Relaxed structures: Fm-3m CoSi2(111) on I4/m Nb5Se4(110)

8 cells of CoSi2(111) on 4 of Nb5Se4(110), with [10-1] along [1-1-1]; the film is strained by +3.1% and −4.1% in the plane and +1.0% along its normal. The learned potential PET-MAD placed the film on the substrate, for up to three pairs of terminations. DFT then relaxed up to 6 Å on each side of the interface, with the rest of the substrate held and the rest of the film rigid, and the same atoms of each slab alone.

The interface (32 Co, 40 Nb, 32 Se and 64 Si atoms), relaxed in r2SCAN+rVV10:
168
Lattice="-1.7221 7.0034 0 -13.7772 0 0 0 0 38.4" pbc="T T F"
Se -13.777 5.51 7.004
Se -10.333 5.51 7.004
Se -6.889 5.51 7.004
Se -3.445 5.51 7.004
Nb -13.777 0.494 7.434
Nb -10.332 0.494 7.434
Nb -6.888 0.494 7.434
Nb -3.444 0.494 7.434
Se -12.053 2.446 7.699
Se -8.609 2.446 7.699
Se -5.165 2.446 7.699
Se -1.721 2.446 7.699
Nb -12.054 4.702 8.948
Nb -8.609 4.702 8.948
Nb -5.165 4.702 8.948
Nb -1.721 4.702 8.948
Nb -13.776 6.944 9.417
Nb -10.332 6.944 9.417
Nb -6.888 6.944 9.417
Nb -3.443 6.944 9.417
Nb -13.777 2.243 9.799
Nb -10.333 2.243 9.799
Nb -6.888 2.243 9.799
Nb -3.444 2.243 9.799
Se -13.777 4.592 10.992
Se -10.333 4.592 10.992
Se -6.889 4.592 10.992
Se -3.444 4.592 10.992
Nb -12.055 6.522 11.616
Nb -8.611 6.522 11.616
Nb -5.166 6.522 11.616
Nb -1.722 6.522 11.616
Se -12.055 1.567 11.743
Se -8.611 1.567 11.743
Se -5.166 1.567 11.743
Se -1.722 1.567 11.743
Se -12.055 5.437 13.985
Se -8.611 5.437 13.985
Se -5.166 5.437 13.985
Se -1.722 5.437 13.985
Nb -12.055 0.481 14.112
Nb -8.611 0.481 14.112
Nb -5.166 0.481 14.112
Nb -1.722 0.481 14.112
Se -13.762 2.39 14.776
Se -10.321 2.383 14.773
Se -6.894 2.384 14.8
Se -3.446 2.4 14.776
Nb -10.332 4.742 15.872
Nb -13.796 4.76 15.886
Nb -6.88 4.758 15.861
Nb -3.45 4.768 15.879
Nb -3.442 0.019 16.361
Nb -0.006 0.022 16.374
Nb -12.053 6.991 16.36
Nb -8.599 6.998 16.36
Nb -12.044 2.246 16.824
Nb -8.649 2.231 16.846
Nb -5.169 2.307 16.83
Nb -1.722 2.314 16.788
Se -12.051 4.637 17.94
Se -8.619 4.654 17.906
Se -5.163 4.7 17.958
Se -1.737 4.667 17.977
Se -3.422 1.617 18.62
Nb -13.741 6.544 18.647
Se -6.894 1.584 18.691
Se -13.755 1.672 18.705
Nb -6.91 6.537 18.709
Nb -10.357 6.567 18.678
Nb -3.379 6.585 18.721
Se -10.362 1.626 18.774
Si -13.481 0.231 20.877
Si -4.134 4.676 20.884
Si -7.956 5.569 20.854
Si -11.658 6.366 20.876
Si -3.328 1.133 20.999
Si -10.629 2.905 21.012
Si -14.335 3.785 20.968
Si -6.931 2.045 21.085
Co -6.304 4.143 21.53
Co -10.018 4.999 21.545
Co -3.481 6.71 21.526
Co -5.375 0.541 21.633
Co -9.036 1.392 21.616
Co -12.753 2.327 21.63
Co -2.65 3.188 21.631
Co -13.675 5.832 21.571
Si -8.453 3.528 22.316
Si -11.185 0.866 22.394
Si -1.072 1.733 22.388
Si -4.769 2.642 22.36
Si -12.108 4.388 22.376
Si -1.974 5.237 22.416
Si -5.553 6.1 22.417
Si -9.207 6.979 22.427
Si -5.412 0.571 23.919
Si -9.079 1.446 23.901
Si -12.75 2.322 23.909
Si -2.629 3.199 23.91
Si -6.3 4.086 23.856
Si -9.977 4.957 23.869
Si -13.625 5.832 23.887
Si -3.487 6.701 23.877
Co -8.394 3.511 24.627
Co -11.182 0.867 24.669
Co -1.072 1.728 24.669
Co -4.743 2.632 24.655
Co -12.062 4.37 24.661
Co -1.939 5.244 24.687
Co -5.579 6.104 24.68
Co -9.244 6.982 24.685
Si -3.184 1.155 25.449
Si -6.84 2.039 25.446
Si -13.28 0.279 25.457
Si -10.482 2.916 25.452
Si -14.156 3.779 25.453
Si -4.025 4.654 25.464
Si -7.674 5.528 25.459
Si -11.345 6.406 25.452
Si -7.478 0 26.965
Si -11.138 0.876 26.965
Si -1.02 1.751 26.965
Si -4.68 2.626 26.965
Si -8.339 3.502 26.965
Si -11.999 4.377 26.965
Si -1.882 5.253 26.965
Si -5.541 6.128 26.965
Co -13.227 0.294 27.761
Co -3.11 1.17 27.761
Co -6.769 2.045 27.761
Co -10.429 2.92 27.761
Co -14.088 3.796 27.761
Co -3.971 4.671 27.761
Co -7.63 5.547 27.761
Co -11.29 6.422 27.761
Si -5.203 0.59 28.56
Si -8.863 1.465 28.56
Si -12.522 2.34 28.56
Si -2.405 3.216 28.56
Si -6.064 4.091 28.56
Si -9.724 4.967 28.56
Si -13.383 5.842 28.56
Si -3.266 6.718 28.56
Si -13.235 0.289 30.057
Si -3.118 1.165 30.057
Si -6.777 2.04 30.057
Si -10.437 2.916 30.057
Si -14.096 3.791 30.057
Si -3.979 4.666 30.057
Si -7.638 5.542 30.057
Si -11.298 6.417 30.057
Co -5.227 0.579 30.859
Co -8.887 1.454 30.859
Co -12.546 2.33 30.859
Co -2.429 3.205 30.859
Co -6.088 4.081 30.859
Co -9.748 4.956 30.859
Co -13.408 5.831 30.859
Co -3.29 6.707 30.859
Si -7.328 0.001 31.499
Si -10.988 0.877 31.499
Si -0.87 1.752 31.499
Si -4.53 2.627 31.499
Si -8.189 3.503 31.499
Si -11.849 4.378 31.499
Si -1.731 5.254 31.499
Si -5.391 6.129 31.499

The strained slab of Fm-3m CoSi2(111) alone (32 Co and 64 Si atoms), relaxed in r2SCAN+rVV10:
96
Lattice="-1.7221 7.0034 0 -13.7772 0 0 0 0 24" pbc="T T F"
Si -13.552 0.246 6.698
Si -3.435 1.121 6.698
Si -7.094 1.997 6.699
Si -10.754 2.872 6.698
Si -14.413 3.748 6.698
Si -4.296 4.623 6.698
Si -7.955 5.498 6.698
Si -11.615 6.374 6.698
Co -5.54 0.54 7.373
Co -9.2 1.416 7.373
Co -12.859 2.291 7.373
Co -2.742 3.167 7.373
Co -6.401 4.042 7.373
Co -10.061 4.918 7.374
Co -13.72 5.793 7.373
Co -3.603 6.668 7.373
Si -11.307 0.832 8.16
Si -1.19 1.707 8.16
Si -4.849 2.583 8.16
Si -8.509 3.458 8.16
Si -12.169 4.333 8.16
Si -2.051 5.209 8.16
Si -5.711 6.084 8.16
Si -9.37 6.96 8.16
Si -5.532 0.547 9.663
Si -9.191 1.422 9.663
Si -12.851 2.297 9.663
Si -2.733 3.173 9.663
Si -6.393 4.048 9.663
Si -10.053 4.924 9.663
Si -13.712 5.799 9.663
Si -3.595 6.675 9.663
Co -11.293 0.835 10.459
Co -1.176 1.71 10.459
Co -4.835 2.586 10.458
Co -8.495 3.461 10.459
Co -12.154 4.336 10.458
Co -2.037 5.212 10.459
Co -5.696 6.087 10.459
Co -9.356 6.963 10.459
Si -13.389 0.246 11.234
Si -3.272 1.122 11.234
Si -6.931 1.997 11.234
Si -10.591 2.873 11.234
Si -14.251 3.748 11.234
Si -4.133 4.623 11.234
Si -7.793 5.499 11.234
Si -11.452 6.374 11.234
Si -11.237 0.841 12.749
Si -1.12 1.717 12.749
Si -4.779 2.592 12.749
Si -8.439 3.468 12.749
Si -12.098 4.343 12.749
Si -1.981 5.218 12.749
Si -5.64 6.094 12.749
Si -9.3 6.969 12.749
Co -13.326 0.26 13.546
Co -3.209 1.135 13.546
Co -6.868 2.011 13.546
Co -10.528 2.886 13.546
Co -14.187 3.762 13.546
Co -4.07 4.637 13.546
Co -7.729 5.513 13.546
Co -11.389 6.388 13.546
Si -5.302 0.555 14.345
Si -8.962 1.431 14.345
Si -12.621 2.306 14.345
Si -2.504 3.182 14.345
Si -6.163 4.057 14.345
Si -9.823 4.933 14.345
Si -13.483 5.808 14.345
Si -3.365 6.683 14.345
Si -13.335 0.255 15.842
Si -3.217 1.13 15.842
Si -6.877 2.006 15.842
Si -10.536 2.881 15.842
Si -14.196 3.757 15.842
Si -4.078 4.632 15.842
Si -7.738 5.507 15.842
Si -11.397 6.383 15.842
Co -5.327 0.545 16.644
Co -8.986 1.42 16.644
Co -12.646 2.296 16.644
Co -2.528 3.171 16.644
Co -6.188 4.046 16.644
Co -9.847 4.922 16.644
Co -13.507 5.797 16.644
Co -3.389 6.673 16.644
Si -11.087 0.842 17.283
Si -0.969 1.718 17.283
Si -4.629 2.593 17.283
Si -8.288 3.469 17.283
Si -11.948 4.344 17.283
Si -1.83 5.22 17.283
Si -5.49 6.095 17.283
Si -9.149 6.97 17.283
